Relaxed structures from a DFT study of the reaction O-SiPh(OMe)2* + H2O → O-SiPh(OH)(OMe)* + MeOH (co-reactant's ligand exchange; following O-H* + SiPh(OMe)3 → O-SiPh(OMe)2* + MeOH; the grafted Si is bonded to one O of the surface) on amorphous SiO2 with 4.1 OH per nm²

They can include metastable forms and reference structures, such as a clean host or a free molecule. Learned potentials proposed many of the starting structures, and made any amorphous part.

A slab (C8H22O62Si30), relaxed in r2SCAN+rVV10 with the first 34 atoms held:
122
Lattice="12.0481 0 0 -0.1842 12.0409 0 0 0 27.5" pbc="T T F"
H 6.495 8.504 6
H 1.397 2.37 6.221
H 5.891 4.253 6.189
H 11.44 11.547 6.235
O 0.269 11.591 6.618
O 0.771 2.226 6.933
O 8.161 3.645 7.092
H 10.633 4.226 7.212
Si 6.606 3.958 7.436
Si 6.571 8.685 7.449
Si 0.771 0.764 7.654
O 7.192 10.182 7.743
H 2.94 4.14 7.884
Si 9.444 3.98 8.027
O 5.941 2.668 8.148
O 7.549 7.546 8.092
O 5.076 8.57 8.086
O 2.237 0.405 8.21
O 6.488 5.182 8.481
O 9.145 0.083 8.704
O 11.695 0.874 8.784
O 9.067 5.368 8.81
O 3.884 10.753 8.875
O 9.703 2.679 8.951
Si 7.654 6.183 8.968
Si 7.948 10.878 9
Si 3.326 0.06 9.347
Si 10.2 1.178 9.301
Si 4.285 9.267 9.312
O 8.806 9.659 9.647
O 2.968 8.441 9.835
O 6.863 11.426 10.101
O 5.329 9.28 10.562
O 2.308 11.819 10.685
Si 3.013 4.291 9.327
O 3.013 5.887 9.455
O 4.471 1.164 9.661
Si 5.364 2.515 9.67
O 4.383 3.747 9.988
O 1.804 3.577 10.139
O 7.319 6.418 10.537
Si 2.847 7.018 10.564
O 6.519 2.625 10.818
O 10.343 1.094 10.902
Si 9.194 9.475 11.217
O 1.395 6.789 11.254
O 11.724 3.276 11.536
O 10.678 9.996 11.511
O 4.127 7.027 11.575
Si 1.292 3.309 11.655
O 8.994 7.961 11.718
Si 7.105 11.491 11.706
O 9.034 3.187 11.765
Si 10.444 2.368 11.907
Si 4.954 8.4 11.908
O 7.956 0.864 12.042
Si 7.606 2.437 12.012
Si 7.649 7.084 11.965
Si 2.006 0.281 12.14
O 8.176 10.362 12.103
O 1.942 1.915 12.216
O 0.333 11.78 12.372
O 6.398 7.992 12.494
O 1.691 4.579 12.61
Si 1.176 6.123 12.721
O 5.861 11.318 12.727
O 3.963 9.26 12.845
Si 11.421 10.578 12.823
O 7.934 6.051 13.173
O 11.71 6.138 13.323
O 2.763 11.628 13.273
O 10.705 1.843 13.4
O 0.215 9.317 13.381
O 7.138 2.765 13.53
O 1.958 7.189 13.677
O 10.373 11.231 13.895
Si 3.367 10.277 13.955
H 3.963 2.448 14.44
Si 1.173 8.45 14.363
Si 5.953 11.277 14.378
Si 10.322 0.706 14.486
H 5.462 4.405 14.603
H 8.03 10.461 14.579
Si 8.254 6.457 14.726
O 8.758 0.942 14.817
Si 11.221 6.576 14.824
O 9.726 7.156 14.754
O 6.231 0.731 14.943
Si 7.398 1.847 14.88
O 2.285 9.492 14.883
O 7.132 10.263 14.868
O 4.572 10.675 14.936
C 3.641 3.335 14.974
C 4.488 4.433 15.077
H 7.054 8.341 15.132
H 1.717 2.522 15.445
O 7.137 7.405 15.378
O 0.167 7.73 15.424
C 2.377 3.379 15.548
O 8.347 5.105 15.633
O 11.271 0.85 15.775
O 11.22 5.273 15.797
C 4.089 5.563 15.783
H 9.255 4.875 15.883
H 4.761 6.409 15.873
H 7.524 3.69 16.09
H 11.332 1.733 16.186
O 7.319 2.743 16.197
C 1.947 4.518 16.244
C 2.83 5.601 16.368
Si 0.237 4.646 16.895
H 2.522 6.482 16.921
O 11.612 3.176 17.219
O 0.252 5.588 18.215
H 10.837 7.06 18.197
H 11.496 1.528 18.431
H 1.058 2.282 18.379
C -0.017 2.475 18.405
H 10.283 5.464 18.762
C 11.121 6.169 18.764
H 11.787 3.059 19.293
H 11.335 6.459 19.791

A slab (C8H22O62Si30), relaxed in r2SCAN+rVV10 with the first 34 atoms held:
122
Lattice="12.0481 0 0 -0.1842 12.0409 0 0 0 27.5" pbc="T T F"
H 6.495 8.504 6
H 1.397 2.37 6.221
H 5.891 4.253 6.189
H 11.44 11.547 6.235
O 0.269 11.591 6.618
O 0.771 2.226 6.933
O 8.161 3.645 7.092
H 10.633 4.226 7.212
Si 6.606 3.958 7.436
Si 6.571 8.685 7.449
Si 0.771 0.764 7.654
O 7.192 10.182 7.743
H 2.94 4.14 7.884
Si 9.444 3.98 8.027
O 5.941 2.668 8.148
O 7.549 7.546 8.092
O 5.076 8.57 8.086
O 2.237 0.405 8.21
O 6.488 5.182 8.481
O 9.145 0.083 8.704
O 11.695 0.874 8.784
O 9.067 5.368 8.81
O 3.884 10.753 8.875
O 9.703 2.679 8.951
Si 7.654 6.183 8.968
Si 7.948 10.878 9
Si 3.326 0.06 9.347
Si 10.2 1.178 9.301
Si 4.285 9.267 9.312
O 8.806 9.659 9.647
O 2.968 8.441 9.835
O 6.863 11.426 10.101
O 5.329 9.28 10.562
O 2.308 11.819 10.685
Si 3.014 4.291 9.326
O 3.008 5.886 9.458
O 4.471 1.166 9.662
Si 5.364 2.517 9.669
O 4.385 3.751 9.988
O 1.809 3.563 10.131
O 7.339 6.408 10.547
Si 2.837 7.019 10.564
O 6.52 2.636 10.816
O 10.351 1.092 10.901
O 1.38 6.79 11.242
Si 9.186 9.48 11.221
O 11.733 3.27 11.532
O 10.673 10 11.505
Si 1.3 3.304 11.649
O 4.114 7.03 11.579
O 9.049 3.197 11.736
O 8.998 7.968 11.733
Si 7.102 11.502 11.707
Si 10.451 2.368 11.901
Si 4.95 8.398 11.907
O 7.97 0.874 12.015
Si 7.625 2.446 11.991
Si 7.656 7.085 11.976
Si 2.002 0.279 12.137
O 8.16 10.363 12.103
O 1.95 1.914 12.219
O 0.325 11.785 12.353
O 6.393 7.986 12.482
O 1.695 4.579 12.594
Si 1.157 6.116 12.707
O 5.852 11.376 12.732
Si 11.429 10.573 12.811
O 3.979 9.265 12.857
O 7.936 6.087 13.218
O 11.694 6.116 13.314
O 2.742 11.617 13.274
O 10.692 1.85 13.4
O 0.228 9.315 13.364
O 7.191 2.778 13.518
O 1.942 7.176 13.667
O 10.398 11.221 13.895
Si 3.357 10.272 13.96
H 4.272 2.635 14.11
H 5.635 4.69 14.15
Si 1.155 8.432 14.359
Si 5.921 11.362 14.384
Si 10.337 0.694 14.475
C 3.944 3.49 14.689
C 4.715 4.647 14.721
O 8.747 0.848 14.762
Si 8.167 6.548 14.776
H 8.018 10.805 14.826
Si 7.455 1.855 14.86
Si 11.281 6.44 14.872
O 9.741 6.855 14.947
O 2.283 9.466 14.882
O 7.141 10.407 14.893
O 4.556 10.72 14.934
O 6.212 0.818 14.954
H 7.251 8.691 15.007
H 2.128 2.546 15.317
O 7.24 7.752 15.269
C 2.74 3.442 15.379
O 0.141 7.707 15.407
C 4.304 5.739 15.48
H 4.899 6.648 15.497
O 11.257 0.845 15.778
O 11.544 5.137 15.781
O 7.746 5.332 15.789
H 7.745 3.708 16.034
C 2.296 4.541 16.127
H 11.436 1.728 16.158
O 7.562 2.756 16.167
H 6.917 5.518 16.246
C 3.109 5.681 16.185
Si 0.6 4.56 16.841
H 2.787 6.539 16.768
O 0.057 3.036 17.152
H 1.716 2.07 17.978
C 0.67 2.283 18.212
O 0.616 5.476 18.179
H 11.203 6.948 18.208
H 0.125 1.346 18.307
H 10.648 5.338 18.725
C 11.486 6.041 18.748
H 0.615 2.836 19.151
H 11.703 6.3 19.784

A slab (C8H22O62Si30), relaxed in r2SCAN+rVV10 with the first 34 atoms held:
122
Lattice="12.0481 0 0 -0.1842 12.0409 0 0 0 27.5" pbc="T T F"
H 6.495 8.504 6
H 1.397 2.37 6.221
H 5.891 4.253 6.189
H 11.44 11.547 6.236
O 0.269 11.59 6.618
O 0.771 2.226 6.933
O 8.161 3.645 7.092
H 10.634 4.226 7.212
Si 6.606 3.958 7.436
Si 6.571 8.685 7.449
Si 0.771 0.764 7.654
O 7.192 10.182 7.744
H 2.94 4.14 7.884
Si 9.444 3.98 8.027
O 5.941 2.668 8.148
O 7.549 7.546 8.092
O 5.076 8.57 8.086
O 2.237 0.405 8.21
O 6.488 5.182 8.481
O 9.145 0.083 8.704
O 11.695 0.874 8.784
O 9.067 5.368 8.81
O 3.884 10.753 8.875
O 9.703 2.679 8.951
Si 7.654 6.183 8.968
Si 7.948 10.878 9
Si 3.326 0.06 9.346
Si 10.2 1.178 9.301
Si 4.285 9.267 9.312
O 8.806 9.659 9.647
O 2.968 8.441 9.835
O 6.863 11.426 10.101
O 5.329 9.28 10.562
O 2.308 11.819 10.685
Si 3.013 4.291 9.327
O 3.01 5.887 9.457
O 4.471 1.164 9.661
Si 5.364 2.516 9.67
O 4.382 3.747 9.988
O 1.804 3.575 10.139
O 7.319 6.418 10.536
Si 2.846 7.018 10.566
O 6.52 2.625 10.818
O 10.343 1.094 10.902
Si 9.194 9.475 11.217
O 1.395 6.791 11.256
O 11.724 3.275 11.537
O 10.678 9.996 11.511
O 4.128 7.027 11.575
Si 1.292 3.308 11.655
O 8.994 7.961 11.718
Si 7.104 11.49 11.706
O 9.034 3.186 11.765
Si 10.444 2.368 11.908
Si 4.954 8.399 11.909
O 7.955 0.864 12.042
Si 7.606 2.437 12.012
Si 7.649 7.084 11.965
Si 2.006 0.281 12.14
O 8.176 10.363 12.103
O 1.943 1.915 12.216
O 0.332 11.781 12.37
O 6.398 7.991 12.495
O 1.691 4.579 12.609
Si 1.176 6.122 12.723
O 5.861 11.316 12.727
O 3.962 9.26 12.844
Si 11.422 10.578 12.823
O 7.934 6.049 13.171
O 11.709 6.138 13.325
O 2.761 11.627 13.273
O 10.704 1.843 13.4
O 0.219 9.318 13.378
O 7.139 2.765 13.53
O 1.957 7.188 13.681
O 10.376 11.231 13.896
Si 3.367 10.276 13.955
H 3.944 2.441 14.448
Si 1.173 8.451 14.363
Si 5.953 11.275 14.378
Si 10.323 0.706 14.487
H 5.451 4.393 14.609
H 8.032 10.467 14.593
Si 8.253 6.454 14.724
O 9.723 7.159 14.75
O 8.757 0.94 14.817
Si 11.218 6.579 14.823
O 6.231 0.73 14.942
Si 7.398 1.846 14.879
O 2.286 9.491 14.884
O 7.13 10.261 14.87
O 4.572 10.673 14.936
C 3.625 3.33 14.981
C 4.476 4.426 15.082
H 7.051 8.335 15.131
O 7.135 7.399 15.377
O 0.163 7.734 15.423
H 1.697 2.525 15.453
C 2.361 3.38 15.555
O 8.353 5.102 15.63
O 11.271 0.851 15.777
O 11.214 5.278 15.8
C 4.081 5.558 15.786
H 9.263 4.878 15.881
H 4.756 6.402 15.873
H 7.529 3.689 16.089
H 11.328 1.734 16.189
O 7.319 2.743 16.196
C 1.936 4.521 16.251
C 2.822 5.602 16.371
Si 0.226 4.651 16.902
H 2.518 6.485 16.922
O 11.599 3.182 17.224
O 0.238 5.595 18.219
H 10.835 7.079 18.151
H 1.003 2.153 18.318
C -0.038 2.469 18.406
H 11.373 1.592 18.495
H 10.272 5.512 18.784
C 11.115 6.209 18.751
H 11.894 3.099 19.288
H 11.34 6.538 19.764

A slab (C8H24O63Si30), relaxed in r2SCAN+rVV10 with the first 34 atoms held:
125
Lattice="12.0481 0 0 -0.1842 12.0409 0 0 0 27.5" pbc="T T F"
H 6.495 8.504 6
H 1.397 2.37 6.221
H 5.891 4.253 6.189
H 11.44 11.547 6.235
O 0.269 11.591 6.618
O 0.771 2.226 6.933
O 8.161 3.645 7.092
H 10.633 4.226 7.212
Si 6.606 3.958 7.436
Si 6.571 8.685 7.449
Si 0.771 0.764 7.654
O 7.192 10.182 7.743
H 2.94 4.14 7.884
Si 9.444 3.98 8.027
O 5.941 2.668 8.148
O 7.549 7.546 8.092
O 5.076 8.57 8.086
O 2.237 0.405 8.21
O 6.488 5.182 8.481
O 9.145 0.083 8.704
O 11.695 0.874 8.784
O 9.067 5.368 8.81
O 3.884 10.753 8.875
O 9.703 2.679 8.951
Si 7.654 6.183 8.968
Si 7.948 10.878 9
Si 3.326 0.06 9.347
Si 10.2 1.178 9.301
Si 4.285 9.267 9.312
O 8.806 9.659 9.647
O 2.968 8.441 9.835
O 6.863 11.426 10.101
O 5.329 9.28 10.562
O 2.308 11.819 10.685
Si 3.013 4.291 9.326
O 3.007 5.887 9.453
O 4.469 1.165 9.66
Si 5.361 2.515 9.667
O 4.384 3.749 9.988
O 1.806 3.569 10.133
O 7.335 6.416 10.542
Si 2.842 7.017 10.563
O 6.52 2.616 10.811
O 10.338 1.094 10.903
O 1.385 6.792 11.244
Si 9.197 9.478 11.218
O 11.724 3.273 11.526
O 10.674 10.017 11.518
O 4.125 7.02 11.569
Si 1.292 3.309 11.65
O 9.003 7.967 11.726
Si 7.102 11.487 11.702
O 9.028 3.186 11.755
Si 10.441 2.374 11.902
Si 4.955 8.391 11.904
Si 7.603 2.435 12.005
Si 7.661 7.082 11.976
Si 2.01 0.282 12.143
O 7.948 0.86 12.061
O 8.175 10.363 12.103
O 1.945 1.918 12.217
O 0.334 11.791 12.391
O 6.399 7.986 12.489
O 1.683 4.586 12.598
Si 1.163 6.13 12.714
O 5.85 11.3 12.708
O 3.958 9.251 12.836
Si 11.407 10.598 12.837
O 7.954 6.064 13.191
O 11.705 6.138 13.33
O 2.774 11.628 13.269
O 10.696 1.863 13.4
O 0.188 9.335 13.406
O 7.126 2.773 13.518
O 1.945 7.204 13.661
Si 3.37 10.268 13.948
O 10.347 11.261 13.897
H 4.158 2.654 14.179
H 5.609 4.647 14.338
Si 1.16 8.457 14.364
Si 5.955 11.26 14.356
Si 10.317 0.737 14.496
H 8.054 10.489 14.512
C 3.844 3.509 14.768
Si 8.244 6.451 14.761
O 7.17 10.29 14.844
O 6.224 0.717 14.908
O 8.763 1.004 14.87
Si 7.367 1.852 14.862
C 4.664 4.628 14.868
Si 11.261 6.526 14.865
O 9.752 7.055 14.859
O 2.282 9.496 14.876
O 4.586 10.647 14.928
H 7.161 8.44 15.102
H 1.969 2.624 15.302
C 2.613 3.493 15.41
O 7.185 7.503 15.353
O 0.177 7.729 15.434
O 8.156 5.088 15.617
C 4.274 5.717 15.641
H 4.929 6.576 15.729
O 11.288 0.866 15.773
O 11.422 5.232 15.819
H 7.282 3.723 15.965
H 11.467 1.752 16.135
O 7.201 2.765 16.171
C 2.19 4.592 16.171
C 3.049 5.695 16.292
H 8.752 4.884 16.381
Si 0.499 4.679 16.873
H 2.744 6.546 16.892
O 11.957 3.158 17.215
H 8.613 3.213 17.534
H 10.132 3.5 17.529
O 9.268 3.907 17.708
H 1.602 2.296 18.087
H 11.295 7.223 18.121
O 0.533 5.598 18.202
H 0.062 1.441 18.33
C 0.536 2.419 18.286
C 11.483 6.34 18.736
H 10.576 5.735 18.786
H 0.397 2.943 19.232
H 11.759 6.66 19.739

A slab (C8H24O63Si30), relaxed in r2SCAN+rVV10 with the first 34 atoms held:
125
Lattice="12.0481 0 0 -0.1842 12.0409 0 0 0 27.5" pbc="T T F"
H 6.495 8.504 6
H 1.397 2.37 6.221
H 5.891 4.253 6.189
H 11.44 11.547 6.235
O 0.269 11.591 6.618
O 0.771 2.226 6.933
O 8.161 3.645 7.092
H 10.633 4.226 7.212
Si 6.606 3.958 7.436
Si 6.571 8.685 7.449
Si 0.771 0.764 7.654
O 7.192 10.182 7.743
H 2.94 4.14 7.884
Si 9.444 3.98 8.027
O 5.941 2.668 8.148
O 7.549 7.546 8.092
O 5.076 8.57 8.086
O 2.237 0.405 8.21
O 6.488 5.182 8.481
O 9.145 0.083 8.704
O 11.695 0.874 8.784
O 9.067 5.368 8.81
O 3.884 10.753 8.875
O 9.703 2.679 8.951
Si 7.654 6.183 8.968
Si 7.948 10.878 9
Si 3.326 0.06 9.347
Si 10.2 1.178 9.301
Si 4.285 9.267 9.312
O 8.806 9.659 9.647
O 2.968 8.441 9.835
O 6.863 11.426 10.101
O 5.329 9.28 10.562
O 2.308 11.819 10.685
Si 3.015 4.294 9.326
O 3.011 5.889 9.452
O 4.469 1.165 9.66
Si 5.362 2.515 9.667
O 4.385 3.749 9.988
O 1.807 3.577 10.137
O 7.336 6.415 10.543
Si 2.84 7.018 10.563
O 6.521 2.615 10.811
O 10.341 1.096 10.903
O 1.384 6.787 11.243
Si 9.196 9.476 11.217
O 11.726 3.277 11.528
O 10.674 10.019 11.511
O 4.123 7.022 11.572
Si 1.294 3.314 11.653
O 9.004 7.966 11.726
Si 7.103 11.487 11.702
O 9.03 3.187 11.751
Si 10.443 2.377 11.901
Si 4.955 8.392 11.904
Si 7.607 2.434 12.003
Si 7.662 7.08 11.977
Si 2.01 0.286 12.141
O 7.954 0.859 12.057
O 8.173 10.36 12.103
O 1.948 1.922 12.215
O 0.332 11.798 12.383
O 6.398 7.984 12.488
O 1.685 4.588 12.606
Si 1.161 6.132 12.718
O 5.852 11.306 12.711
O 3.961 9.256 12.836
Si 11.409 10.602 12.827
O 7.954 6.063 13.194
O 11.707 6.139 13.343
O 2.772 11.631 13.27
O 10.696 1.865 13.4
O 0.196 9.343 13.392
O 7.132 2.768 13.517
O 1.946 7.214 13.655
Si 3.37 10.273 13.947
O 10.348 11.261 13.888
H 4.179 2.546 14.229
H 5.597 4.571 14.27
Si 1.16 8.465 14.358
Si 5.957 11.262 14.358
Si 10.321 0.735 14.491
H 8.055 10.489 14.524
C 3.854 3.426 14.773
C 4.654 4.563 14.805
Si 8.244 6.453 14.764
O 7.167 10.287 14.845
O 6.229 0.718 14.914
O 8.767 0.997 14.867
Si 7.375 1.85 14.863
Si 11.263 6.536 14.876
O 9.752 7.058 14.86
O 2.283 9.5 14.876
O 4.585 10.653 14.928
H 7.162 8.444 15.102
O 7.18 7.505 15.347
H 2.002 2.536 15.374
C 2.629 3.421 15.427
O 0.178 7.744 15.429
C 4.249 5.687 15.516
O 8.157 5.092 15.622
H 4.886 6.562 15.551
O 11.295 0.86 15.764
O 11.432 5.244 15.833
H 7.309 3.725 15.958
H 11.467 1.748 16.129
C 2.188 4.553 16.127
O 7.213 2.768 16.168
C 3.027 5.677 16.173
H 8.731 4.911 16.412
H 2.71 6.565 16.713
Si 0.504 4.657 16.858
O 11.958 3.137 17.19
H 8.621 3.241 17.556
H 10.12 3.588 17.574
O 9.241 3.963 17.739
H 1.589 2.364 18.17
O 0.465 5.581 18.185
H 0.102 1.398 18.264
C 0.503 2.409 18.284
H 2.352 5.135 18.973
H 0.249 2.887 19.231
C 1.446 5.7 19.206
H 1.709 6.752 19.319
H 1.028 5.338 20.148

A slab (C8H24O63Si30), relaxed in r2SCAN+rVV10 with the first 34 atoms held:
125
Lattice="12.0481 0 0 -0.1842 12.0409 0 0 0 27.5" pbc="T T F"
H 6.495 8.504 6
H 1.397 2.37 6.221
H 5.891 4.253 6.189
H 11.44 11.547 6.235
O 0.269 11.591 6.618
O 0.771 2.226 6.933
O 8.161 3.645 7.092
H 10.633 4.226 7.212
Si 6.606 3.958 7.436
Si 6.571 8.685 7.449
Si 0.771 0.764 7.654
O 7.192 10.182 7.743
H 2.94 4.14 7.884
Si 9.444 3.98 8.027
O 5.941 2.668 8.148
O 7.549 7.546 8.092
O 5.076 8.57 8.086
O 2.237 0.405 8.21
O 6.488 5.182 8.481
O 9.145 0.083 8.704
O 11.695 0.874 8.784
O 9.067 5.368 8.81
O 3.884 10.753 8.875
O 9.703 2.679 8.951
Si 7.654 6.183 8.968
Si 7.948 10.878 9
Si 3.326 0.06 9.347
Si 10.2 1.178 9.301
Si 4.285 9.267 9.312
O 8.806 9.659 9.647
O 2.968 8.441 9.835
O 6.863 11.426 10.101
O 5.329 9.28 10.562
O 2.308 11.819 10.685
Si 3.015 4.293 9.327
O 3.029 5.891 9.436
O 4.47 1.164 9.66
Si 5.362 2.515 9.666
O 4.383 3.746 9.989
O 1.808 3.593 10.155
O 7.34 6.418 10.544
Si 2.857 7.012 10.553
O 6.524 2.625 10.804
O 10.348 1.103 10.902
O 1.406 6.763 11.236
Si 9.195 9.482 11.22
O 10.673 10.027 11.513
O 11.737 3.278 11.557
O 4.136 7.017 11.565
O 9.032 3.194 11.747
Si 1.306 3.312 11.673
O 9.007 7.971 11.73
Si 7.101 11.492 11.703
Si 10.443 2.38 11.905
Si 4.96 8.391 11.904
O 7.95 0.867 12.044
Si 7.607 2.443 11.998
Si 7.668 7.082 11.978
Si 2.012 0.28 12.143
O 8.17 10.365 12.102
O 1.961 1.916 12.224
O 0.333 11.798 12.395
O 6.403 7.984 12.489
O 1.721 4.575 12.638
Si 1.187 6.122 12.713
O 5.847 11.314 12.709
O 3.96 9.246 12.837
Si 11.408 10.599 12.835
O 7.963 6.062 13.193
O 11.724 6.126 13.308
O 2.775 11.623 13.268
O 10.67 1.858 13.403
O 0.196 9.334 13.388
O 7.128 2.779 13.51
O 1.956 7.205 13.661
Si 3.366 10.261 13.947
O 10.346 11.253 13.898
Si 1.157 8.455 14.36
Si 5.936 11.284 14.358
Si 10.283 0.73 14.49
H 8.051 10.601 14.613
O 8.709 0.934 14.821
Si 7.353 1.848 14.848
Si 8.252 6.45 14.762
O 6.172 0.748 14.904
Si 11.306 6.478 14.859
O 9.787 6.955 14.891
O 2.27 9.503 14.874
O 7.158 10.33 14.859
O 4.577 10.648 14.929
H 7.24 8.506 15.019
H 2.598 1.885 15.155
H 3.31 4.289 15.168
H 5.25 5.795 15.154
O 7.258 7.581 15.313
O 0.164 7.727 15.413
O 0.951 2.977 15.748
O 8.07 5.128 15.665
O 11.184 0.938 15.804
H 11.731 1.748 15.801
C 3.315 5.151 15.826
O 11.55 5.17 15.777
C 4.411 6.004 15.806
H 7.323 3.72 15.958
C 2.049 2.1 16.073
O 7.244 2.759 16.16
H 8.685 4.93 16.421
H 1.652 1.172 16.486
Si 0.696 4.377 16.564
C 4.427 7.136 16.611
H 5.287 7.791 16.588
C 2.214 5.412 16.654
H 2.726 2.555 16.797
C 3.341 7.418 17.431
H 8.783 3.225 17.529
C 2.246 6.567 17.451
H 10.22 3.783 17.711
O 9.282 4.033 17.711
O 0.076 3.919 18.009
H 3.342 8.312 18.044
H 1.396 6.827 18.07
H 11.489 5.617 19.042
C 0.01 4.698 19.204
H 1.014 4.944 19.555
H 11.548 4.101 19.958

A slab (C8H24O63Si30), relaxed in r2SCAN+rVV10 with the first 34 atoms held:
125
Lattice="12.0481 0 0 -0.1842 12.0409 0 0 0 27.5" pbc="T T F"
H 6.495 8.504 6
H 1.397 2.37 6.221
H 5.891 4.253 6.189
H 11.44 11.547 6.236
O 0.269 11.59 6.618
O 0.771 2.226 6.933
O 8.161 3.645 7.092
H 10.634 4.226 7.212
Si 6.606 3.958 7.436
Si 6.571 8.685 7.449
Si 0.771 0.764 7.654
O 7.192 10.182 7.744
H 2.94 4.14 7.884
Si 9.444 3.98 8.027
O 5.941 2.668 8.148
O 7.549 7.546 8.092
O 5.076 8.57 8.086
O 2.237 0.405 8.21
O 6.488 5.182 8.481
O 9.145 0.083 8.704
O 11.695 0.874 8.784
O 9.067 5.368 8.81
O 3.884 10.753 8.875
O 9.703 2.679 8.951
Si 7.654 6.183 8.968
Si 7.948 10.878 9
Si 3.326 0.06 9.346
Si 10.2 1.178 9.301
Si 4.285 9.267 9.312
O 8.806 9.659 9.647
O 2.968 8.441 9.835
O 6.863 11.426 10.101
O 5.329 9.28 10.562
O 2.308 11.819 10.685
Si 3.013 4.291 9.326
O 3.005 5.886 9.453
O 4.469 1.165 9.66
Si 5.361 2.516 9.667
O 4.384 3.75 9.989
O 1.806 3.568 10.132
O 7.335 6.416 10.542
Si 2.841 7.018 10.563
O 6.519 2.616 10.812
O 10.338 1.094 10.903
O 1.385 6.794 11.244
Si 9.196 9.477 11.218
O 11.724 3.273 11.524
O 10.673 10.016 11.518
Si 1.292 3.309 11.649
O 4.125 7.02 11.569
O 9.002 7.965 11.726
Si 7.102 11.487 11.703
O 9.028 3.186 11.754
Si 10.441 2.374 11.901
Si 4.954 8.391 11.904
Si 7.604 2.435 12.005
Si 7.66 7.081 11.976
Si 2.009 0.282 12.142
O 7.949 0.859 12.06
O 8.173 10.362 12.103
O 1.945 1.918 12.216
O 0.332 11.792 12.386
O 6.398 7.985 12.489
O 1.682 4.586 12.596
Si 1.162 6.13 12.713
O 5.85 11.302 12.71
O 3.957 9.252 12.836
Si 11.408 10.597 12.835
O 7.951 6.062 13.191
O 11.703 6.138 13.329
O 2.77 11.627 13.27
O 10.696 1.864 13.4
O 0.191 9.335 13.403
O 7.129 2.771 13.519
O 1.944 7.203 13.661
Si 3.368 10.268 13.949
O 10.35 11.261 13.897
H 4.142 2.63 14.17
H 5.603 4.617 14.322
Si 1.16 8.456 14.364
Si 5.954 11.26 14.357
Si 10.32 0.738 14.495
H 8.055 10.497 14.533
C 3.834 3.487 14.758
Si 8.24 6.454 14.76
O 7.166 10.287 14.846
O 6.226 0.718 14.911
O 8.765 0.998 14.87
Si 7.371 1.85 14.863
C 4.659 4.603 14.854
Si 11.258 6.526 14.862
O 9.749 7.057 14.856
O 2.281 9.494 14.878
O 4.584 10.65 14.928
H 7.159 8.446 15.097
H 1.955 2.613 15.295
O 7.183 7.509 15.348
C 2.603 3.479 15.402
O 0.174 7.73 15.432
O 8.152 5.094 15.62
C 4.277 5.694 15.626
H 4.935 6.551 15.711
O 11.292 0.868 15.771
O 11.42 5.233 15.818
H 7.291 3.723 15.963
H 11.464 1.754 16.138
O 7.21 2.766 16.171
C 2.187 4.581 16.162
C 3.052 5.679 16.278
H 8.744 4.901 16.39
Si 0.498 4.678 16.869
H 2.753 6.533 16.878
O 11.95 3.163 17.22
H 10.127 3.522 17.545
H 8.61 3.233 17.553
O 9.263 3.928 17.724
H 1.601 2.31 18.09
H 11.308 7.229 18.081
O 0.545 5.604 18.193
H 0.066 1.442 18.328
C 0.533 2.423 18.289
C 11.51 6.369 18.724
H 10.603 5.767 18.819
H 0.389 2.943 19.236
H 11.811 6.727 19.707
